Relaxed surfaces of LaAsO3 (P21/m)

Miller indices refer to the conventional cell with roughly a = 4.4 Å, b = 5.3 Å, c = 6.2 Å, beta = 105.5°. A slab's termination, or an adsorbate's site, needn't be the most stable one. Unless it was free, the lattice is the bulk crystal's, which may come from another functional.

A (10-1) slab (4 As, 4 La and 12 O atoms), relaxed in r2SCAN:
20
Lattice="5.3206 0 0 0 6.6097 0 0 0 23.1516" pbc="T T F"
As 1.33 4.872 7.616
O 0.059 3.859 8.341
O 2.602 3.859 8.341
O 1.33 6.182 8.814
La 1.33 1.969 9.213
O 3.99 0.931 9.759
La 3.99 4.956 9.952
O 2.688 2.923 11.054
O 5.293 2.923 11.054
As 3.99 1.761 11.31
As 1.33 0.101 11.842
O 0.028 5.549 12.097
O 2.632 5.549 12.097
La 1.33 3.515 13.2
O 1.33 0.931 13.393
La 3.99 6.503 13.939
O 3.99 2.29 14.338
O 2.719 4.613 14.81
O 5.262 4.613 14.81
As 3.99 3.6 15.536

A (10-1) slab with OH added as an adsorbate (4 As, 1 H, 4 La and 13 O atoms, net moment 1 μB), relaxed in r2SCAN with the first 11 atoms held:
22
Lattice="5.3206 0 0 0 6.6097 0 0 0 23.1516" pbc="T T F"
As 1.33 4.872 6.366
O 0.059 3.859 7.091
O 2.602 3.859 7.091
O 1.33 6.182 7.564
La 1.33 1.969 7.963
O 3.99 0.931 8.509
La 3.99 4.956 8.702
O 2.688 2.923 9.804
O 5.293 2.923 9.804
As 3.99 1.761 10.06
As 1.33 0.101 10.592
O 2.624 5.534 10.84
O 0.005 5.605 10.937
La 1.259 3.557 11.866
O 1.535 0.959 12.121
O 4.469 2.528 12.671
La 3.851 0.032 12.8
O 2.668 4.395 13.624
O 5.221 4.827 13.698
As 4.08 3.511 14.057
O 3.287 1.64 14.691
H 2.865 1.675 15.554

A (10-1) slab (4 As, 4 La and 12 O atoms), relaxed in r2SCAN with the first 11 atoms held:
20
Lattice="5.3206 0 0 0 6.6097 0 0 0 23.1516" pbc="T T F"
As 1.33 4.872 6.366
O 0.059 3.859 7.091
O 2.602 3.859 7.091
O 1.33 6.182 7.564
La 1.33 1.969 7.963
O 3.99 0.931 8.509
La 3.99 4.956 8.702
O 2.688 2.923 9.804
O 5.293 2.923 9.804
As 3.99 1.761 10.06
As 1.33 0.101 10.592
O 0.038 5.538 10.781
O 2.645 5.571 10.912
La 1.451 3.495 11.96
O 1.143 0.921 12.141
La 4.043 6.497 12.688
O 3.558 2.287 13.108
O 5.216 4.423 13.438
O 2.706 4.752 13.662
As 3.896 3.583 14.284

A (10-1) slab (4 As, 4 La and 12 O atoms), relaxed in HSE06+D4 with the first 11 atoms held:
20
Lattice="5.3206 0 0 0 6.6097 0 0 0 23.1516" pbc="T T F"
As 1.33 4.872 6.366
O 0.059 3.859 7.091
O 2.602 3.859 7.091
O 1.33 6.182 7.564
La 1.33 1.969 7.963
O 3.99 0.931 8.509
La 3.99 4.956 8.702
O 2.688 2.923 9.804
O 5.293 2.923 9.804
As 3.99 1.761 10.06
As 1.33 0.101 10.592
O 0.042 5.54 10.753
O 2.643 5.578 10.898
La 1.46 3.483 11.919
O 1.11 0.915 12.128
La 4.058 6.473 12.647
O 3.538 2.27 13.048
O 5.211 4.397 13.377
O 2.715 4.735 13.605
As 3.894 3.559 14.214

A (10-1) slab with OH added as an adsorbate (4 As, 1 H, 4 La and 13 O atoms, net moment 1 μB), relaxed in HSE06+D4 with the first 11 atoms held:
22
Lattice="5.3206 0 0 0 6.6097 0 0 0 23.1516" pbc="T T F"
As 1.33 4.872 6.366
O 0.059 3.859 7.091
O 2.602 3.859 7.091
O 1.33 6.182 7.564
La 1.33 1.969 7.963
O 3.99 0.931 8.509
La 3.99 4.956 8.702
O 2.688 2.923 9.804
O 5.293 2.923 9.804
As 3.99 1.761 10.06
As 1.33 0.101 10.592
O 0.044 5.534 10.812
O 2.653 5.612 10.925
La 1.408 3.552 11.83
O 1.096 0.952 12.104
O 3.482 2.494 12.633
La 4.137 0.005 12.764
O 5.296 4.356 13.555
O 2.765 4.794 13.655
As 3.893 3.477 13.999
O 4.667 1.634 14.643
H 5.087 1.669 15.505
